Relaxed surfaces of BiInO2F2 (P2/c)

Miller indices refer to the conventional cell with roughly a = 5.3 Å, b = 5.8 Å, c = 5.5 Å, beta = 96.0°. A slab's termination, or an adsorbate's site, needn't be the most stable one. Unless it was free, the lattice is the bulk crystal's, which may come from another functional.

A (010) slab (4 Bi, 8 F, 4 In and 8 O atoms), relaxed in r2SCAN+rVV10:
24
Lattice="5.443 0 0 -0.6286 5.4967 0 0 0 25.0839" pbc="T T F"
F 1.664 0.177 7.318
F 3.465 2.571 7.318
Bi -0.471 4.123 8.494
In 2.564 1.374 8.72
O 4.096 0.085 9.46
O 1.033 2.664 9.46
O 3.788 2.848 9.991
O 0.713 5.397 9.991
In 2.25 4.123 10.702
Bi -0.157 1.374 10.972
F 1.099 3.219 12.203
F 3.401 5.026 12.203
F 1.413 0.47 12.881
F 3.715 2.278 12.881
Bi -0.471 4.123 14.112
In 2.564 1.374 14.382
O 4.102 0.1 15.093
O 1.027 2.649 15.093
O 3.781 2.833 15.624
O 0.719 5.412 15.624
In 2.25 4.123 16.364
Bi -0.157 1.374 16.59
F 1.35 2.926 17.766
F 3.15 5.319 17.766
